Relaxed structures from a DFT study of B on Al's site next to a vacancy of Al in AlN (P63mc)

They can include metastable forms and reference structures, such as a clean host or a free molecule. Learned potentials proposed many of the starting structures, and made any amorphous part.

A periodic cell (Al148BN150, charge -1, net moment 2 μB), relaxed in DD-r2SCAN (23.6% exact exchange):
299
Lattice="15.468 0 0 -7.734 13.3956 0 0 0 14.8518" pbc="T T T"
Al 9.289 1.734 0.006
Al 12.38 1.697 0.002
Al 3.09 1.784 -0.001
Al 6.184 1.791 0.002
Al 10.823 4.449 0.005
Al 1.548 4.467 0
Al 4.642 4.468 0.001
Al 7.738 4.453 -0.001
Al -3.095 7.137 -0.001
Al 3.093 7.144 0.001
Al 9.286 7.131 0.004
Al -1.541 9.828 0.001
Al 4.616 9.836 0.017
Al 1.581 9.862 0.003
Al -3.074 12.505 0
Al 0.033 12.525 0.007
B 3.019 12.525 0.034
N 3.067 12.511 1.686
N 0.02 1.801 1.896
N 3.102 1.792 1.894
N 6.185 1.792 1.894
N 9.269 1.786 1.891
N 12.356 1.791 1.896
N -1.55 4.462 1.89
N 1.554 4.474 1.895
N 4.643 4.47 1.894
N 7.732 4.464 1.892
N 10.819 4.466 1.897
N -3.094 7.142 1.893
N 0.001 7.147 1.89
N 3.094 7.145 1.892
N 6.186 7.146 1.891
N 9.283 7.133 1.897
N -4.637 9.821 1.892
N -1.545 9.825 1.892
N 1.55 9.826 1.888
N 4.635 9.821 1.887
N 7.742 9.798 1.898
N -6.163 12.51 1.896
N -3.08 12.506 1.894
N -0.004 12.511 1.891
N 6.182 12.502 2.098
Al 10.821 0.878 2.416
Al 13.926 0.941 2.429
Al 1.552 11.623 2.42
Al 4.576 11.61 2.4
Al 7.777 11.586 2.425
Al 1.551 0.895 2.468
Al 4.641 0.895 2.475
Al 7.727 0.898 2.476
Al 0.005 3.577 2.467
Al 3.095 3.574 2.475
Al 6.186 3.575 2.477
Al 9.278 3.57 2.473
Al 12.367 3.571 2.464
Al -1.547 6.247 2.469
Al 10.828 6.247 2.478
Al 1.547 6.254 2.476
Al 4.642 6.254 2.476
Al 7.733 6.251 2.474
Al -3.093 8.929 2.472
Al 0.001 8.933 2.47
Al 3.09 8.926 2.473
Al 6.192 8.935 2.471
Al 9.287 8.921 2.471
Al -4.63 11.611 2.466
Al -1.544 11.61 2.475
N 10.821 0.877 4.325
N 13.922 0.903 4.343
N 1.557 11.618 4.326
N 4.616 11.618 4.314
N 7.738 11.606 4.344
N 1.551 0.896 4.365
N 4.642 0.894 4.369
N 7.729 0.895 4.364
N 0.001 3.578 4.364
N 3.095 3.575 4.369
N 6.186 3.574 4.37
N 9.279 3.571 4.365
N 12.371 3.574 4.36
N -1.546 6.252 4.364
N 1.547 6.256 4.369
N 4.639 6.254 4.369
N 7.732 6.251 4.368
N 10.828 6.25 4.371
N -3.091 8.929 4.366
N 0.002 8.933 4.363
N 3.092 8.931 4.36
N 6.183 8.933 4.363
N 9.284 8.927 4.367
N -4.634 11.608 4.363
N -1.543 11.609 4.366
Al 0 1.787 4.937
Al 3.093 1.787 4.949
Al 9.283 1.781 4.934
Al 12.37 1.78 4.921
Al -1.549 4.463 4.946
Al 1.546 4.467 4.95
Al 10.828 4.463 4.95
Al -4.639 9.824 4.947
Al 1.549 9.831 4.934
Al 4.638 9.833 4.931
Al 7.735 9.826 4.938
Al -6.187 12.502 4.935
Al -3.092 12.502 4.949
Al 0.005 12.503 4.936
Al 3.09 12.506 4.943
Al 6.185 12.506 4.905
Al 6.186 1.787 4.953
Al 4.64 4.468 4.953
Al 7.734 4.465 4.952
Al -3.092 7.143 4.951
Al -0.001 7.146 4.95
Al 3.093 7.147 4.953
Al 6.186 7.148 4.951
Al 9.281 7.144 4.951
Al -1.546 9.823 4.95
N -0.004 1.786 6.832
N 3.094 1.787 6.84
N 6.188 1.786 6.845
N 9.281 1.784 6.828
N 12.37 1.783 6.818
N -1.549 4.464 6.839
N 1.545 4.467 6.842
N 4.64 4.468 6.845
N 7.734 4.466 6.844
N 10.827 4.463 6.842
N -3.093 7.144 6.844
N -0.002 7.146 6.844
N 3.093 7.15 6.845
N 6.186 7.148 6.843
N 9.28 7.144 6.843
N -4.64 9.823 6.84
N -1.546 9.824 6.843
N 1.546 9.827 6.829
N 4.638 9.83 6.825
N 7.732 9.824 6.833
N -6.189 12.502 6.83
N -3.092 12.502 6.841
N 0.002 12.502 6.83
N 3.092 12.503 6.83
N 6.183 12.502 6.806
Al 1.543 0.891 7.42
Al 4.638 0.893 7.427
Al 7.738 0.892 7.424
Al 10.829 0.897 7.416
Al 13.916 0.888 7.414
Al -0.003 3.569 7.425
Al 3.091 3.572 7.427
Al 6.187 3.573 7.429
Al 9.281 3.568 7.426
Al 12.374 3.564 7.424
Al -1.548 6.248 7.43
Al 10.827 6.249 7.428
Al 1.545 6.252 7.429
Al 4.64 6.255 7.429
Al 7.733 6.253 7.429
Al -3.095 8.931 7.429
Al 0.002 8.933 7.427
Al 3.094 8.939 7.425
Al 6.184 8.938 7.423
Al 9.278 8.933 7.424
Al -4.644 11.61 7.424
Al -1.545 11.611 7.426
Al 1.545 11.61 7.42
Al 4.646 11.614 7.417
Al 7.728 11.614 7.416
N 1.544 0.892 9.307
N 4.639 0.893 9.317
N 7.737 0.891 9.32
N 10.825 0.896 9.299
N 13.915 0.887 9.306
N -0.003 3.57 9.315
N 3.092 3.573 9.317
N 6.186 3.573 9.319
N 9.279 3.566 9.32
N 12.373 3.562 9.317
N -1.547 6.247 9.322
N 10.826 6.248 9.319
N 1.546 6.253 9.32
N 4.639 6.255 9.32
N 7.731 6.252 9.32
N -3.095 8.93 9.32
N 0.004 8.933 9.322
N 3.093 8.94 9.322
N 6.179 8.937 9.315
N 9.278 8.932 9.314
N -4.643 11.61 9.314
N -1.544 11.612 9.319
N 1.543 11.609 9.305
N 4.642 11.613 9.304
N 7.727 11.614 9.305
Al -0.007 1.778 9.908
Al 3.087 1.783 9.903
Al 6.186 1.785 9.902
Al 9.289 1.78 9.913
Al 12.372 1.773 9.92
Al -1.55 4.455 9.911
Al 1.542 4.462 9.905
Al 4.638 4.466 9.904
Al 7.735 4.465 9.906
Al 10.83 4.459 9.906
Al -3.095 7.142 9.907
Al -0.002 7.144 9.907
Al 3.092 7.149 9.903
Al 9.28 7.147 9.905
Al 6.186 7.152 9.906
Al -4.646 9.826 9.908
Al -1.548 9.824 9.905
Al 1.547 9.834 9.914
Al 4.641 9.839 9.914
Al 7.731 9.833 9.908
Al -6.196 12.502 9.909
Al -3.098 12.502 9.906
Al 0.005 12.501 9.911
Al 3.093 12.507 9.877
Al 6.187 12.504 9.926
N 3.083 12.507 11.743
N -0.002 1.778 11.785
N 3.094 1.787 11.791
N 6.188 1.786 11.791
N 9.289 1.772 11.811
N 12.352 1.761 11.806
N -1.554 4.454 11.802
N 1.543 4.465 11.793
N 4.639 4.469 11.794
N 7.737 4.462 11.797
N 10.827 4.458 11.794
N -3.095 7.142 11.797
N -0.002 7.148 11.8
N 9.281 7.142 11.792
N 3.092 7.152 11.793
N 6.184 7.153 11.798
N -4.643 9.824 11.797
N -1.547 9.824 11.796
N 1.548 9.844 11.813
N 7.728 9.821 11.784
N 4.634 9.852 11.815
N -6.191 12.505 11.785
N -3.089 12.501 11.795
N 0.012 12.499 11.807
N 6.171 12.495 11.813
Al 10.827 0.846 12.416
Al 1.538 0.887 12.384
Al 4.637 0.892 12.379
Al 7.732 0.894 12.382
Al 12.368 3.542 12.397
Al -0.004 3.554 12.392
Al 3.09 3.571 12.379
Al 6.186 3.572 12.378
Al 9.286 3.562 12.382
Al -1.55 6.242 12.384
Al 1.545 6.25 12.379
Al 10.826 6.244 12.38
Al 4.64 6.256 12.379
Al 7.734 6.254 12.379
Al -3.098 8.93 12.382
Al 0.002 8.938 12.384
Al 3.095 8.938 12.383
Al 9.27 8.936 12.39
Al 6.187 8.951 12.383
Al -4.652 11.614 12.391
Al -1.542 11.611 12.381
Al 1.581 11.638 12.405
Al 4.612 11.659 12.39
Al 13.922 0.875 12.463
Al 7.721 11.614 12.461
N 10.796 0.682 14.339
N 1.561 0.898 14.269
N 4.648 0.897 14.269
N 7.723 0.898 14.269
N 13.918 1.02 14.264
N 9.285 3.535 14.274
N 12.335 3.544 14.282
N 0.018 3.587 14.275
N 3.1 3.577 14.27
N 6.187 3.574 14.268
N -1.546 6.244 14.273
N 7.731 6.244 14.271
N 10.828 6.235 14.271
N 1.55 6.258 14.269
N 4.641 6.255 14.269
N -3.085 8.928 14.272
N 3.091 8.925 14.27
N 9.293 8.891 14.275
N 0.022 8.957 14.274
N 6.163 8.955 14.274
N 7.864 11.521 14.261
N -4.599 11.614 14.275
N -1.506 11.614 14.272
N 4.174 11.62 14.28
N 1.677 11.709 14.331
Al -0.022 1.759 14.842
Al -1.558 4.431 14.843
Al 0.003 7.15 14.849
Al 6.185 7.158 14.85
Al -4.648 9.827 14.845
Al 7.745 9.843 14.847
Al -6.21 12.491 14.84

A periodic cell (Al148BN150, charge -2, net moment 1 μB), relaxed in DD-r2SCAN (23.6% exact exchange):
299
Lattice="15.468 0 0 -7.734 13.3956 0 0 0 14.8518" pbc="T T T"
Al 0.018 1.776 0.001
Al 3.125 1.791 0.032
B 6.238 1.834 0.044
Al 9.225 1.799 0.008
Al 12.361 1.787 0.002
Al 4.655 4.413 0.007
Al 7.733 4.423 0.01
Al -1.545 4.461 0.003
Al 1.549 4.461 0.004
Al 10.831 4.464 0.004
Al 0 7.142 0.003
Al 3.095 7.138 -0.001
Al 6.187 7.136 0.003
Al 9.273 7.126 0.002
Al -3.095 7.153 -0.001
Al 4.634 9.828 0.001
Al -0.096 12.534 0.004
Al 3.079 12.513 0.008
Al 6.174 12.504 0.007
N 6.202 1.806 1.685
N 0.003 1.785 1.894
N 3.094 1.795 1.895
N 9.282 1.795 1.893
N 12.373 1.787 1.894
N -1.545 4.461 1.896
N 1.547 4.465 1.895
N 4.639 4.463 1.891
N 7.74 4.465 1.893
N 10.831 4.464 1.896
N -3.094 7.137 1.895
N 0.003 7.135 1.897
N 3.095 7.142 1.892
N 6.186 7.142 1.894
N 9.276 7.132 1.895
N -4.647 9.808 1.894
N -1.546 9.808 1.894
N 1.545 9.828 1.889
N 4.637 9.825 1.894
N 7.728 9.821 1.892
N -6.208 12.506 1.897
N 0.005 12.513 1.894
N 3.096 12.508 1.899
N 6.176 12.505 1.9
N -3.096 12.517 2.21
Al 4.667 0.887 2.419
Al 7.71 0.899 2.414
Al 6.19 3.55 2.423
Al -4.627 11.619 2.441
Al -1.568 11.617 2.44
Al 1.558 0.88 2.474
Al 10.822 0.895 2.473
Al 13.923 0.893 2.475
Al 0.003 3.568 2.477
Al 3.094 3.57 2.479
Al 9.284 3.573 2.476
Al 12.376 3.571 2.478
Al 4.641 6.248 2.473
Al 7.732 6.248 2.476
Al -1.548 6.252 2.475
Al 1.546 6.25 2.477
Al 10.828 6.253 2.475
Al -3.096 8.941 2.466
Al -0.008 8.934 2.466
Al 3.086 8.934 2.469
Al 6.187 8.932 2.472
Al 9.284 8.931 2.466
Al 1.535 11.619 2.464
Al 4.635 11.612 2.479
Al 7.734 11.611 2.471
N 7.721 0.909 4.328
N 6.194 3.571 4.33
N 1.549 0.897 4.369
N 10.827 0.896 4.367
N 13.92 0.896 4.37
N 4.657 0.97 4.353
N 0 3.573 4.371
N 3.088 3.585 4.366
N 9.284 3.576 4.365
N 12.375 3.572 4.371
N -1.546 6.247 4.369
N 1.549 6.25 4.37
N 7.73 6.249 4.367
N 10.826 6.248 4.369
N 4.64 6.251 4.366
N -3.095 8.925 4.367
N 0.008 8.919 4.364
N 3.093 8.929 4.365
N 6.182 8.928 4.367
N 9.27 8.918 4.364
N -4.691 11.583 4.377
N -1.5 11.58 4.374
N 1.557 11.612 4.361
N 4.637 11.609 4.372
N 7.718 11.608 4.368
Al -3.092 12.51 4.759
Al 3.103 1.793 4.94
Al 9.271 1.785 4.932
Al 4.645 4.46 4.935
Al 7.731 4.463 4.937
Al -3.094 7.147 4.946
Al 0.001 7.144 4.949
Al 9.278 7.143 4.948
Al -4.648 9.822 4.94
Al -1.542 9.823 4.941
Al 1.543 9.828 4.943
Al 7.734 9.823 4.945
Al -6.192 12.497 4.945
Al -0.001 12.506 4.925
Al 3.091 12.503 4.949
Al 0.005 1.784 4.951
Al 6.19 1.797 4.952
Al 12.373 1.786 4.953
Al -1.546 4.465 4.953
Al 1.547 4.467 4.955
Al 10.828 4.466 4.953
Al 3.094 7.145 4.951
Al 6.186 7.144 4.95
Al 4.638 9.823 4.95
Al 6.184 12.502 4.951
N -0.002 1.788 6.844
N 3.09 1.793 6.835
N 6.196 1.795 6.839
N 9.282 1.789 6.828
N 12.373 1.786 6.846
N -1.546 4.463 6.846
N 1.549 4.466 6.849
N 4.643 4.466 6.832
N 7.733 4.466 6.833
N 10.827 4.463 6.846
N -3.094 7.138 6.839
N 0.002 7.142 6.843
N 3.095 7.145 6.845
N 6.186 7.144 6.845
N 9.278 7.14 6.842
N -4.643 9.814 6.836
N -1.545 9.816 6.836
N 1.548 9.825 6.838
N 4.639 9.823 6.845
N 7.73 9.822 6.839
N -6.197 12.508 6.84
N -3.094 12.509 6.759
N 0.008 12.512 6.824
N 3.093 12.505 6.843
N 6.183 12.504 6.844
Al 1.551 0.894 7.422
Al 4.641 0.875 7.385
Al 7.737 0.892 7.415
Al 10.822 0.894 7.426
Al 13.922 0.893 7.429
Al 0.002 3.571 7.43
Al 3.099 3.568 7.428
Al 6.188 3.574 7.423
Al 9.277 3.569 7.425
Al 12.374 3.572 7.43
Al 4.64 6.248 7.429
Al 7.734 6.249 7.427
Al -1.547 6.253 7.427
Al 1.547 6.252 7.43
Al 10.827 6.253 7.427
Al -3.094 8.931 7.415
Al -0.002 8.934 7.423
Al 3.09 8.933 7.43
Al 6.187 8.932 7.429
Al 9.282 8.932 7.423
Al -4.624 11.619 7.38
Al -1.561 11.622 7.378
Al 1.539 11.614 7.422
Al 4.638 11.611 7.429
Al 7.735 11.61 7.424
N 1.552 0.899 9.313
N 4.642 0.888 9.286
N 7.739 0.896 9.297
N 10.823 0.897 9.321
N 13.922 0.894 9.322
N 0.002 3.571 9.322
N 3.101 3.57 9.325
N 6.188 3.578 9.308
N 9.277 3.57 9.321
N 12.375 3.571 9.321
N 4.64 6.247 9.324
N 7.733 6.247 9.321
N -1.546 6.25 9.317
N 1.548 6.251 9.322
N 10.826 6.25 9.317
N -3.094 8.926 9.3
N 0.003 8.93 9.311
N 3.091 8.932 9.323
N 6.185 8.931 9.321
N 9.276 8.929 9.311
N -4.634 11.613 9.284
N -1.549 11.617 9.285
N 1.542 11.612 9.314
N 4.637 11.611 9.32
N 7.732 11.608 9.312
Al 0.008 1.782 9.908
Al 3.109 1.774 9.905
Al 6.187 1.781 9.869
Al 9.269 1.781 9.915
Al 12.372 1.784 9.908
Al -1.545 4.466 9.906
Al 1.552 4.462 9.906
Al 4.648 4.459 9.916
Al 7.729 4.461 9.913
Al 10.825 4.466 9.904
Al 3.093 7.146 9.909
Al 6.188 7.145 9.907
Al 9.281 7.148 9.907
Al -3.094 7.151 9.903
Al -0.001 7.15 9.906
Al -4.636 9.831 9.891
Al -1.552 9.833 9.889
Al 1.539 9.831 9.911
Al 4.638 9.826 9.908
Al 7.738 9.826 9.909
Al -6.176 12.499 9.893
Al -3.093 12.501 9.904
Al -0.013 12.51 9.904
Al 3.085 12.502 9.908
Al 6.19 12.5 9.907
N 6.194 1.791 11.738
N 0.009 1.783 11.8
N 3.123 1.774 11.808
N 9.264 1.785 11.812
N 12.37 1.784 11.799
N -1.544 4.462 11.796
N 1.554 4.461 11.796
N 4.656 4.453 11.815
N 7.724 4.455 11.809
N 10.826 4.463 11.793
N -3.094 7.139 11.79
N 0.002 7.144 11.794
N 3.097 7.143 11.801
N 6.186 7.143 11.798
N 9.276 7.139 11.795
N -4.637 9.817 11.764
N -1.554 9.819 11.762
N 1.539 9.834 11.802
N 4.638 9.825 11.798
N 7.735 9.825 11.797
N -6.191 12.51 11.766
N -3.092 12.516 11.792
N -0.006 12.536 11.786
N 3.087 12.506 11.794
N 6.185 12.502 11.794
Al 1.568 0.878 12.381
Al 4.697 0.882 12.387
Al 7.689 0.911 12.413
Al 10.814 0.892 12.385
Al 13.925 0.89 12.382
Al 6.193 3.523 12.407
Al 0.005 3.568 12.382
Al 3.1 3.56 12.386
Al 9.28 3.571 12.385
Al 12.374 3.572 12.38
Al 4.645 6.243 12.387
Al 7.732 6.245 12.384
Al -1.547 6.255 12.382
Al 1.545 6.251 12.382
Al 10.828 6.254 12.381
Al -3.095 8.943 12.377
Al -0.019 8.944 12.392
Al 3.084 8.938 12.386
Al 6.19 8.934 12.385
Al 9.295 8.94 12.392
Al -4.634 11.611 12.438
Al -1.558 11.61 12.439
Al 1.518 11.63 12.398
Al 4.634 11.615 12.383
Al 7.75 11.616 12.391
N -4.808 11.523 14.217
N -1.409 11.529 14.217
N 1.584 0.899 14.271
N 10.793 0.907 14.275
N 13.917 0.899 14.273
N 7.564 1.022 14.336
N 4.883 1.292 14.274
N 6.207 3.412 14.33
N 0.003 3.567 14.272
N 3.09 3.572 14.271
N 9.289 3.577 14.271
N 12.375 3.57 14.27
N -1.547 6.241 14.271
N 1.551 6.241 14.271
N 4.651 6.218 14.277
N 7.716 6.212 14.274
N 10.827 6.241 14.27
N -3.098 8.915 14.261
N 0.005 8.901 14.274
N 3.086 8.933 14.275
N 6.18 8.924 14.274
N 9.262 8.887 14.275
N 4.626 11.617 14.273
N 7.69 11.619 14.275
N 1.545 11.657 14.281
Al 7.745 9.829 14.846
Al -4.637 9.859 14.842
Al -1.562 9.865 14.842
Al 1.516 9.852 14.843
Al -6.164 12.477 14.85

A periodic cell (Al148BN150, charge -3), relaxed in DD-r2SCAN (23.6% exact exchange):
299
Lattice="15.468 0 0 -7.734 13.3956 0 0 0 14.8518" pbc="T T T"
Al 9.305 1.719 0.001
Al 3.089 1.784 0.001
Al 6.188 1.791 0.005
Al 10.824 4.444 0.006
Al 1.55 4.471 0.005
Al 4.644 4.472 0.004
Al 7.739 4.455 0.001
Al -3.097 7.136 0.001
Al 0.003 7.149 -0.001
Al 3.093 7.149 0.006
Al 9.281 7.134 0.006
Al -1.543 9.829 0.003
B 3.096 12.441 0.006
Al -3.077 12.506 0.004
Al 0.028 12.519 0.011
N 3.067 12.497 1.693
N 0.02 1.801 1.895
N 3.101 1.792 1.897
N 6.185 1.792 1.898
N 9.272 1.781 1.891
N 12.363 1.783 1.89
N -1.55 4.46 1.891
N 1.554 4.473 1.899
N 4.644 4.469 1.898
N 7.733 4.463 1.895
N 10.82 4.464 1.898
N -3.096 7.14 1.895
N -0.002 7.144 1.894
N 3.092 7.139 1.899
N 6.186 7.146 1.894
N 9.283 7.133 1.9
N -4.638 9.821 1.894
N -1.548 9.823 1.896
N 1.544 9.82 1.89
N 4.632 9.813 1.886
N 7.741 9.804 1.895
N -6.164 12.509 1.895
N -3.083 12.507 1.898
N -0.013 12.511 1.899
N 6.192 12.502 2.326
Al 10.834 0.854 2.401
Al 13.928 0.89 2.445
Al 1.565 11.623 2.41
Al 4.629 11.632 2.374
Al 7.736 11.61 2.448
Al 1.54 0.888 2.468
Al 4.639 0.894 2.477
Al 7.732 0.894 2.474
Al 0.003 3.567 2.468
Al 3.094 3.573 2.476
Al 6.187 3.575 2.478
Al 9.282 3.562 2.47
Al 12.37 3.553 2.46
Al -1.548 6.242 2.469
Al 10.826 6.244 2.478
Al 1.548 6.254 2.478
Al 4.642 6.258 2.476
Al 7.73 6.254 2.473
Al -3.097 8.929 2.472
Al 0.003 8.933 2.469
Al 3.098 8.935 2.465
Al 9.276 8.929 2.47
Al 6.183 8.951 2.462
Al -4.641 11.613 2.468
Al -1.545 11.61 2.477
N 10.819 0.876 4.323
N 1.537 11.615 4.327
N 4.553 11.577 4.338
N 1.553 0.896 4.369
N 4.644 0.895 4.371
N 7.727 0.896 4.366
N 13.924 0.973 4.376
N 0.008 3.589 4.366
N 3.097 3.576 4.371
N 6.186 3.573 4.372
N 9.277 3.57 4.365
N 12.364 3.583 4.359
N 7.732 6.248 4.369
N 10.828 6.249 4.372
N -1.547 6.252 4.366
N 1.545 6.254 4.372
N 4.64 6.251 4.371
N -3.091 8.926 4.368
N -0.003 8.93 4.365
N 3.082 8.916 4.36
N 6.184 8.929 4.363
N 9.291 8.914 4.368
N -4.621 11.607 4.367
N -1.546 11.606 4.37
N 7.804 11.568 4.381
Al 6.178 12.499 4.661
Al -0.001 1.795 4.945
Al 3.091 1.785 4.948
Al 9.288 1.776 4.929
Al 12.368 1.785 4.925
Al -1.55 4.459 4.942
Al 10.827 4.462 4.947
Al -0.002 7.145 4.95
Al 6.186 7.153 4.948
Al -4.642 9.823 4.945
Al -1.547 9.822 4.95
Al 1.55 9.832 4.928
Al 4.627 9.831 4.928
Al 7.741 9.819 4.946
Al -6.18 12.497 4.946
Al 0.004 12.501 4.933
Al 3.083 12.496 4.938
Al 6.188 1.787 4.954
Al 1.546 4.469 4.951
Al 4.64 4.468 4.954
Al 7.735 4.464 4.952
Al -3.094 7.142 4.95
Al 3.091 7.147 4.952
Al 9.282 7.141 4.951
Al -3.09 12.501 4.951
N 6.182 12.5 6.735
N 0.008 1.794 6.839
N 3.1 1.791 6.84
N 6.189 1.787 6.847
N 9.277 1.786 6.826
N 12.359 1.79 6.823
N -1.55 4.466 6.838
N 1.548 4.47 6.844
N 4.641 4.468 6.847
N 7.734 4.465 6.845
N 10.824 4.465 6.842
N -3.094 7.143 6.845
N -0.003 7.146 6.845
N 3.091 7.147 6.847
N 6.186 7.142 6.842
N 9.281 7.14 6.844
N -4.638 9.821 6.84
N -1.547 9.822 6.845
N 1.544 9.826 6.828
N 4.635 9.816 6.826
N 7.733 9.81 6.84
N -6.176 12.506 6.839
N -3.09 12.503 6.844
N -0.001 12.502 6.831
N 3.079 12.506 6.829
Al 1.545 0.893 7.418
Al 4.639 0.893 7.428
Al 7.739 0.89 7.424
Al 10.827 0.892 7.413
Al 13.915 0.865 7.368
Al -0.003 3.569 7.425
Al 3.092 3.573 7.428
Al 6.187 3.573 7.431
Al 9.282 3.566 7.426
Al 12.374 3.562 7.423
Al -1.548 6.247 7.43
Al 10.826 6.248 7.43
Al 1.546 6.253 7.431
Al 4.64 6.256 7.43
Al 7.732 6.254 7.43
Al -3.096 8.931 7.43
Al 0.004 8.934 7.429
Al 3.096 8.942 7.426
Al 6.18 8.937 7.422
Al 9.277 8.933 7.426
Al -4.644 11.61 7.426
Al -1.544 11.611 7.428
Al 1.548 11.61 7.421
Al 4.66 11.623 7.37
Al 7.707 11.624 7.371
N 1.551 0.896 9.3
N 4.641 0.894 9.318
N 7.737 0.891 9.319
N 10.821 0.895 9.294
N 13.916 0.885 9.279
N -0.002 3.576 9.312
N 3.094 3.575 9.318
N 6.187 3.574 9.321
N 9.279 3.567 9.319
N 12.374 3.567 9.313
N -1.547 6.249 9.323
N 10.826 6.248 9.321
N 1.546 6.254 9.322
N 4.639 6.255 9.32
N 7.731 6.252 9.321
N -3.094 8.929 9.322
N 0.003 8.933 9.323
N 3.092 8.94 9.321
N 6.177 8.934 9.311
N 9.282 8.93 9.313
N -4.638 11.607 9.313
N -1.543 11.611 9.321
N 1.542 11.608 9.304
N 4.642 11.614 9.272
N 7.724 11.616 9.28
Al -0.011 1.774 9.889
Al 3.087 1.783 9.905
Al 6.189 1.783 9.905
Al 9.292 1.776 9.916
Al 12.375 1.767 9.903
Al -1.55 4.454 9.913
Al 1.541 4.463 9.908
Al 4.638 4.469 9.907
Al 7.737 4.466 9.909
Al 10.831 4.457 9.909
Al -3.096 7.142 9.91
Al -0.001 7.146 9.911
Al 9.279 7.149 9.909
Al 3.094 7.156 9.909
Al 6.185 7.158 9.91
Al -4.647 9.827 9.911
Al -1.547 9.825 9.91
Al 1.551 9.837 9.922
Al 7.726 9.838 9.894
Al 4.642 9.853 9.918
Al -6.202 12.502 9.892
Al -3.097 12.501 9.909
Al 0.011 12.499 9.917
Al 3.104 12.501 9.883
Al 6.177 12.5 9.917
N 3.085 12.508 11.74
N 0.008 1.784 11.76
N 3.099 1.79 11.791
N 6.189 1.787 11.793
N 9.287 1.775 11.808
N 12.351 1.767 11.781
N -1.553 4.454 11.802
N 1.546 4.468 11.794
N 4.641 4.471 11.796
N 7.737 4.464 11.799
N 10.827 4.459 11.795
N -3.095 7.142 11.799
N -0.003 7.148 11.802
N 9.281 7.143 11.795
N 3.092 7.153 11.795
N 6.185 7.153 11.799
N -4.644 9.824 11.799
N -1.548 9.823 11.798
N 1.547 9.842 11.814
N 7.728 9.818 11.765
N 4.637 9.854 11.806
N -6.185 12.511 11.764
N -3.09 12.502 11.795
N 0.011 12.499 11.807
N 6.167 12.494 11.797
Al 10.836 0.84 12.417
Al 1.535 0.886 12.377
Al 4.638 0.892 12.382
Al 7.737 0.89 12.387
Al 13.924 0.875 12.444
Al -0.003 3.547 12.393
Al 12.371 3.532 12.401
Al 3.09 3.572 12.383
Al 6.187 3.573 12.381
Al 9.287 3.558 12.387
Al -1.549 6.24 12.389
Al 10.824 6.243 12.385
Al 1.549 6.253 12.385
Al 4.639 6.262 12.384
Al 7.731 6.258 12.384
Al -3.1 8.932 12.387
Al 0.007 8.941 12.391
Al 9.261 8.944 12.393
Al 3.105 8.952 12.401
Al 6.181 8.964 12.385
Al -4.66 11.618 12.393
Al -1.54 11.613 12.387
Al 1.594 11.639 12.433
Al 7.716 11.619 12.443
Al 4.607 11.667 12.505
N 13.937 1.081 14.216
N 7.909 11.509 14.219
N 10.804 0.696 14.322
N 1.567 0.902 14.262
N 4.649 0.9 14.272
N 7.719 0.9 14.271
N 9.281 3.537 14.276
N 0.029 3.6 14.274
N 3.104 3.579 14.273
N 6.187 3.575 14.27
N 12.333 3.551 14.281
N -1.548 6.243 14.277
N 7.726 6.247 14.275
N 10.824 6.235 14.274
N 1.55 6.255 14.272
N 4.641 6.253 14.272
N -3.09 8.927 14.276
N 0.012 8.95 14.278
N 3.079 8.902 14.277
N 9.29 8.888 14.276
N 6.156 8.964 14.27
N -4.593 11.617 14.275
N -1.522 11.614 14.275
N 4.219 11.622 14.302
N 1.614 11.698 14.335
Al 12.39 1.671 14.846
Al -0.021 1.764 14.842
Al -1.558 4.422 14.842
Al 6.178 7.179 14.85
Al -4.657 9.832 14.845
Al 1.586 9.871 14.849
Al 4.592 9.921 14.848
Al 7.73 9.861 14.846
Al -6.214 12.491 14.841
